Relaxed surfaces of AlTiN2 (R-3m)

Miller indices refer to the conventional cell with roughly a = 2.9 Å, c = 14.3 Å. A slab's termination, or an adsorbate's site, needn't be the most stable one. Unless it was free, the lattice is the bulk crystal's, which may come from another functional.

A (10-14) slab (5 Al, 10 N and 5 Ti atoms), relaxed in RPBE:
20
Lattice="2.94 0 0 0 5.9908 0 0 0 23.189" pbc="T T F"
N 0 3.126 7.312
N 0 0.008 7.381
Ti 1.47 1.593 7.488
Al 1.47 4.57 7.471
Al 0 0.002 9.486
N 1.47 1.44 9.51
Ti 0 3.025 9.513
N 1.47 4.596 9.454
N 0 0.037 11.532
Al 1.47 1.443 11.595
Ti 1.47 4.438 11.595
N 0 2.848 11.657
N 1.47 1.445 13.679
Al 0 2.884 13.703
N 1.47 4.281 13.735
Ti 0 5.851 13.676
Ti 1.47 1.293 15.701
Al 1.47 4.306 15.718
N 0 2.878 15.808
N 0 5.75 15.877

A (10-14) slab with H added as an adsorbate (15 Al, 1 H, 30 N and 15 Ti atoms), relaxed in RPBE with the first 36 atoms held:
61
Lattice="2.94 5.9908 0 -5.88 5.9908 0 0 0 23.189" pbc="T T F"
N 0 0.008 6.131
N -2.94 3.126 6.062
N 0 3.126 6.062
N -2.94 5.998 6.131
N 0 5.998 6.131
N -2.94 9.117 6.062
Ti -1.47 1.593 6.238
Al -4.41 4.57 6.221
Al -1.47 4.57 6.221
Al 1.47 4.57 6.221
Ti -4.41 7.584 6.238
Ti -1.47 7.584 6.238
Al 0 0.002 8.236
N -4.41 4.596 8.204
N -1.47 4.596 8.204
N 1.47 4.596 8.204
Al -2.94 5.992 8.236
Al 0 5.992 8.236
Ti -2.94 3.025 8.263
Ti 0 3.025 8.263
N -4.41 7.431 8.26
N -1.47 7.431 8.26
N 1.47 7.431 8.26
Ti -2.94 9.016 8.263
N 0 0.037 10.282
Ti -1.47 4.438 10.345
Ti 1.47 4.438 10.345
N -2.94 6.028 10.282
N 0 6.028 10.282
Al -4.41 7.434 10.345
Al -1.47 7.434 10.345
Al 1.47 7.434 10.345
Ti -1.47 10.429 10.345
N 0 2.848 10.407
N -2.94 8.839 10.407
N 0 8.839 10.407
Ti 0.035 5.823 12.43
Ti -2.943 5.857 12.414
N -4.413 7.437 12.438
N -1.465 7.429 12.434
N 1.467 7.435 12.43
Ti -2.971 11.823 12.43
Al 0.019 2.909 12.477
N -1.473 4.291 12.482
N 1.471 4.304 12.46
Al -2.96 8.908 12.477
Al 0.001 8.875 12.453
N -1.468 10.282 12.483
Ti -4.412 7.329 14.449
Ti -1.475 7.322 14.444
Ti 1.479 7.298 14.449
N -0.024 2.87 14.535
Al -1.467 4.325 14.462
N -2.916 8.868 14.541
N -0.002 8.889 14.543
Al -1.472 10.322 14.464
N -2.94 5.78 14.598
N -0.03 5.815 14.588
N -2.908 11.814 14.588
Al 1.466 4.31 14.942
H 1.471 4.326 16.557

A (10-14) slab with H added as an adsorbate (15 Al, 1 H, 30 N and 15 Ti atoms), relaxed in RPBE with the first 36 atoms held:
61
Lattice="2.94 5.9908 0 -5.88 5.9908 0 0 0 23.189" pbc="T T F"
N 0 0.008 6.131
N -2.94 3.126 6.062
N 0 3.126 6.062
N -2.94 5.998 6.131
N 0 5.998 6.131
N -2.94 9.117 6.062
Ti -1.47 1.593 6.238
Al -4.41 4.57 6.221
Al -1.47 4.57 6.221
Al 1.47 4.57 6.221
Ti -4.41 7.584 6.238
Ti -1.47 7.584 6.238
Al 0 0.002 8.236
N -4.41 4.596 8.204
N -1.47 4.596 8.204
N 1.47 4.596 8.204
Al -2.94 5.992 8.236
Al 0 5.992 8.236
Ti -2.94 3.025 8.263
Ti 0 3.025 8.263
N -4.41 7.431 8.26
N -1.47 7.431 8.26
N 1.47 7.431 8.26
Ti -2.94 9.016 8.263
N 0 0.037 10.282
Ti -1.47 4.438 10.345
Ti 1.47 4.438 10.345
N -2.94 6.028 10.282
N 0 6.028 10.282
Al -4.41 7.434 10.345
Al -1.47 7.434 10.345
Al 1.47 7.434 10.345
Ti -1.47 10.429 10.345
N 0 2.848 10.407
N -2.94 8.839 10.407
N 0 8.839 10.407
Ti -0.002 5.845 12.419
Ti -2.966 5.883 12.425
N -4.41 7.429 12.399
N -1.468 7.442 12.44
N 1.47 7.439 12.439
Ti -2.913 11.866 12.424
Al 0.027 2.861 12.47
N -1.473 4.299 12.479
N 1.474 4.301 12.484
Al -2.966 8.858 12.471
Al 0 8.888 12.45
N -1.47 10.286 12.484
N -0.006 2.896 14.536
Al -1.467 4.321 14.463
Al 1.471 4.311 14.473
Ti -1.46 7.308 14.46
Ti 1.46 7.313 14.459
N -2.934 8.888 14.542
Al -1.474 10.311 14.471
N -2.94 5.767 14.593
N 0 5.771 14.616
N 0 8.883 14.552
N -2.942 11.761 14.592
Ti -4.41 7.295 14.775
H -4.412 7.348 16.528

A (10-14) slab (15 Al, 30 N and 15 Ti atoms), relaxed in RPBE with the first 36 atoms held:
60
Lattice="2.94 5.9908 0 -5.88 5.9908 0 0 0 23.189" pbc="T T F"
N 0 0.008 6.131
N -2.94 3.126 6.062
N 0 3.126 6.062
N -2.94 5.998 6.131
N 0 5.998 6.131
N -2.94 9.117 6.062
Ti -1.47 1.593 6.238
Al -4.41 4.57 6.221
Al -1.47 4.57 6.221
Al 1.47 4.57 6.221
Ti -4.41 7.584 6.238
Ti -1.47 7.584 6.238
Al 0 0.002 8.236
N -4.41 4.596 8.204
N -1.47 4.596 8.204
N 1.47 4.596 8.204
Al -2.94 5.992 8.236
Al 0 5.992 8.236
Ti -2.94 3.025 8.263
Ti 0 3.025 8.263
N -4.41 7.431 8.26
N -1.47 7.431 8.26
N 1.47 7.431 8.26
Ti -2.94 9.016 8.263
N 0 0.037 10.282
Ti -1.47 4.438 10.345
Ti 1.47 4.438 10.345
N -2.94 6.028 10.282
N 0 6.028 10.282
Al -4.41 7.434 10.345
Al -1.47 7.434 10.345
Al 1.47 7.434 10.345
Ti -1.47 10.429 10.345
N 0 2.848 10.407
N -2.94 8.839 10.407
N 0 8.839 10.407
Ti -2.94 5.852 12.427
Ti 0.001 5.852 12.428
N -4.41 7.436 12.431
N -1.47 7.436 12.431
N 1.47 7.436 12.43
Ti -2.941 11.843 12.428
Al 0 2.884 12.452
N -1.47 4.282 12.486
N 1.47 4.282 12.486
Al -2.94 8.875 12.452
Al 0 8.874 12.453
N -1.47 10.273 12.486
Al -1.47 4.307 14.469
Al 1.47 4.307 14.47
Ti -4.411 7.285 14.453
Ti -1.47 7.285 14.453
Ti 1.47 7.285 14.453
Al -1.471 10.298 14.469
N -0.001 2.879 14.558
N 0 5.749 14.628
N -2.94 5.75 14.627
N -2.94 8.87 14.558
N -0.001 8.87 14.558
N -2.94 11.74 14.628
